Relaxed crystal structures

K3CrH7 (Fmm2), relaxed in r2SCAN:
{"group": "Fmm2", "cell": {"a": 8.422, "b": 8.732, "c": 8.203}, "sites": [["K", "4a", 0, 0, 0], ["K", "8b", 0.25, 0.25, 0.2345], ["Cr", "4a", 0, 0, 0.4777], ["H", "4a", 0, 0, 0.6836], ["H", "8c", 0, 0.2008, 0.4773], ["H", "8d", 0.1105, 0, 0.3129], ["H", "8d", 0.1912, 0, 0.5335]]}

KMn2H5 (Cmmm), relaxed in r2SCAN:
{"group": "Cmmm", "cell": {"a": 11.985, "b": 4.02, "c": 3.712}, "sites": [["K", "2c", 0.5, 0, 0.5], ["Mn", "4g", 0.1663, 0, 0], ["H", "2a", 0, 0, 0], ["H", "4h", 0.153, 0, 0.5], ["H", "4g", 0.326, 0, 0]]}

K2MnH4 (Pnma), relaxed in r2SCAN:
{"group": "Pnma", "cell": {"a": 7.79, "b": 5.996, "c": 10.553}, "sites": [["K", "4c", 0.6608, 0.25, 0.4168], ["K", "4c", 0.993, 0.25, 0.6955], ["Mn", "4c", 0.225, 0.25, 0.4182], ["H", "4c", 0.002, 0.25, 0.419], ["H", "4c", 0.3137, 0.25, 0.5724], ["H", "8d", 0.304, 0.0099, 0.3437]]}

Cs2KCr3H12 (R-3m), relaxed in r2SCAN:
{"group": "R-3m", "cell": {"a": 6.601, "c": 19.183}, "sites": [["Cs", "6c", 0, 0, 0.3842], ["K", "3a", 0, 0, 0], ["Cr", "9d", 0.5, 0, 0.5], ["H", "18h", 0.8207, 0.1793, 0.078], ["H", "18h", 0.1318, 0.8682, 0.1587]]}

KCr3MnH12 (P1), relaxed in r2SCAN:
{"group": "P1", "cell": {"a": 6.218, "b": 6.252, "c": 6.416, "alpha": 90.02, "beta": 118.89, "gamma": 119.69}, "sites": [["K", "1a", 0, 0, 0], ["Cr", "1a", 0.2545, 0.8756, 0.6171], ["Cr", "1a", 0.2623, 0.3728, 0.6224], ["Cr", "1a", 0.7574, 0.3763, 0.6119], ["Mn", "1a", 0.7485, 0.3754, 0.1189], ["H", "1a", 0.0023, 0.2896, 0.6917], ["H", "1a", 0.0049, 0.7032, 0.6959], ["H", "1a", 0.019, 0.7122, 0.2998], ["H", "1a", 0.0208, 0.3071, 0.3087], ["H", "1a", 0.0925, 0.0441, 0.5342], ["H", "1a", 0.4148, 0.7023, 0.6903], ["H", "1a", 0.4944, 0.4721, 0.9422], ["H", "1a", 0.4993, 0.0363, 0.9369], ["H", "1a", 0.5121, 0.4626, 0.539], ["H", "1a", 0.5149, 0.0441, 0.5417], ["H", "1a", 0.5764, 0.279, 0.2943], ["H", "1a", 0.9, 0.4435, 0.9279]]}

K3MoCr2H12 (C2/m), relaxed in r2SCAN:
{"group": "C2/m", "cell": {"a": 11.149, "b": 6.506, "c": 7.215, "beta": 122.84}, "sites": [["K", "2c", 0, 0, 0.5], ["K", "4i", 0.6142, 0, 0.3564], ["Mo", "2a", 0, 0, 0], ["Cr", "4e", 0.25, 0.25, 0], ["H", "4i", 0.7294, 0, 0.0697], ["H", "8j", 0.9213, 0.2212, 0.0568], ["H", "4i", 0.1241, 0, 0.2987], ["H", "8j", 0.8349, 0.2926, 0.2757]]}

Cs2Cr3H10 (C2/m), relaxed in r2SCAN:
{"group": "C2/m", "cell": {"a": 11.464, "b": 5.658, "c": 7.571, "beta": 119.46}, "sites": [["Cs", "4i", 0.3814, 0, 0.62], ["Cr", "2a", 0, 0, 0], ["Cr", "4e", 0.25, 0.25, 0], ["H", "4i", 0.0883, 0, 0.2596], ["H", "4i", 0.2073, 0, 0.8273], ["H", "4i", 0.3173, 0, 0.1717], ["H", "8j", 0.0964, 0.2357, 0.9971]]}

CsCr3H10 (C2/m), relaxed in r2SCAN:
{"group": "C2/m", "cell": {"a": 10.984, "b": 5.253, "c": 6.32, "beta": 92.03}, "sites": [["Cs", "2d", 0.5, 0, 0.5], ["Cr", "2a", 0, 0, 0], ["Cr", "4e", 0.25, 0.25, 0], ["H", "4i", 0.0262, 0, 0.2648], ["H", "4i", 0.2523, 0, 0.1813], ["H", "4i", 0.2655, 0, 0.8194], ["H", "8j", 0.9045, 0.2562, 0.0422]]}

K2CrMnH7 (Pca21), relaxed in r2SCAN:
{"group": "Pca2_1", "cell": {"a": 8.482, "b": 11.115, "c": 6.54}, "sites": [["K", "4a", 0.0765, 0.0731, 0], ["K", "4a", 0.0887, 0.4411, 0.0705], ["Cr", "4a", 0.2467, 0.7303, 0.7716], ["Mn", "4a", 0.02, 0.2309, 0.5328], ["H", "4a", 0.0731, 0.6638, 0.2147], ["H", "4a", 0.0856, 0.8262, 0.8094], ["H", "4a", 0.1309, 0.8504, 0.2057], ["H", "4a", 0.1335, 0.1031, 0.5908], ["H", "4a", 0.1482, 0.3398, 0.4454], ["H", "4a", 0.1769, 0.7295, 0.5199], ["H", "4a", 0.178, 0.5879, 0.7863]]}

K2LiCr3H12 (Pmna), relaxed in r2SCAN:
{"group": "Pmna", "cell": {"a": 6.259, "b": 6.635, "c": 9.074}, "sites": [["K", "4h", 0, 0.2649, 0.624], ["Li", "2d", 0, 0.5, 0], ["Cr", "2a", 0, 0, 0], ["Cr", "4g", 0.25, 0.2469, 0.25], ["H", "4h", 0, 0.2518, 0.3259], ["H", "4h", 0, 0.2289, 0.9154], ["H", "8i", 0.2094, 0.0524, 0.1191], ["H", "8i", 0.2188, 0.4342, 0.1319]]}

K2NaCr3H12 (Pmna), relaxed in r2SCAN:
{"group": "Pmna", "cell": {"a": 6.417, "b": 6.935, "c": 9.143}, "sites": [["K", "4h", 0, 0.2557, 0.6107], ["Na", "2d", 0, 0.5, 0], ["Cr", "2a", 0, 0, 0], ["Cr", "4g", 0.25, 0.2316, 0.25], ["H", "4h", 0, 0.2018, 0.3132], ["H", "4h", 0, 0.2098, 0.9025], ["H", "8i", 0.2108, 0.0587, 0.1108], ["H", "8i", 0.2535, 0.4122, 0.1318]]}

Cs2KCr3H12 (Pmna), relaxed in r2SCANh:
{"group": "Pmna", "cell": {"a": 6.671, "b": 7.728, "c": 9.69}, "sites": [["Cs", "4h", 0, 0.2497, 0.6093], ["K", "2d", 0, 0.5, 0], ["Cr", "2a", 0, 0, 0], ["Cr", "4g", 0.25, 0.2071, 0.25], ["H", "4h", 0, 0.1878, 0.2992], ["H", "4h", 0, 0.1923, 0.9134], ["H", "8i", 0.2009, 0.0557, 0.1115], ["H", "8i", 0.2563, 0.3694, 0.1393]]}

Cs2KCr3H12 (Pmna), relaxed in r2SCAN:
{"group": "Pmna", "cell": {"a": 6.648, "b": 7.714, "c": 9.683}, "sites": [["Cs", "4h", 0, 0.2499, 0.6098], ["K", "2d", 0, 0.5, 0], ["Cr", "2a", 0, 0, 0], ["Cr", "4g", 0.25, 0.2063, 0.25], ["H", "4h", 0, 0.1823, 0.3002], ["H", "4h", 0, 0.1923, 0.9127], ["H", "8i", 0.2014, 0.0565, 0.1106], ["H", "8i", 0.2598, 0.3699, 0.1401]]}

K2NaCr3H12 (C2/c), relaxed in r2SCANh:
{"group": "C2/c", "cell": {"a": 11.245, "b": 6.764, "c": 12.877, "beta": 124.11}, "sites": [["K", "8f", 0.872, 0.4798, 0.3205], ["Na", "4d", 0.25, 0.25, 0.5], ["Cr", "4a", 0, 0, 0], ["Cr", "4c", 0.25, 0.25, 0], ["Cr", "4e", 0, 0.9879, 0.25], ["H", "8f", 0.8646, 0.8044, 0.1605], ["H", "8f", 0.9291, 0.2273, 0.9805], ["H", "8f", 0.8847, 0.1728, 0.1891], ["H", "8f", 0.8318, 0.8976, 0.9449], ["H", "8f", 0.0664, 0.9874, 0.1572], ["H", "8f", 0.6455, 0.9488, 0.973]]}

K2NaCr3H12 (C2/c), relaxed in r2SCAN:
{"group": "C2/c", "cell": {"a": 11.223, "b": 6.761, "c": 12.827, "beta": 124.07}, "sites": [["K", "8f", 0.872, 0.4804, 0.3201], ["Na", "4d", 0.25, 0.25, 0.5], ["Cr", "4a", 0, 0, 0], ["Cr", "4c", 0.25, 0.25, 0], ["Cr", "4e", 0, 0.985, 0.25], ["H", "8f", 0.8643, 0.802, 0.161], ["H", "8f", 0.9297, 0.2277, 0.9814], ["H", "8f", 0.8851, 0.1708, 0.1902], ["H", "8f", 0.8312, 0.8978, 0.9441], ["H", "8f", 0.0679, 0.9841, 0.1579], ["H", "8f", 0.6456, 0.9494, 0.973]]}
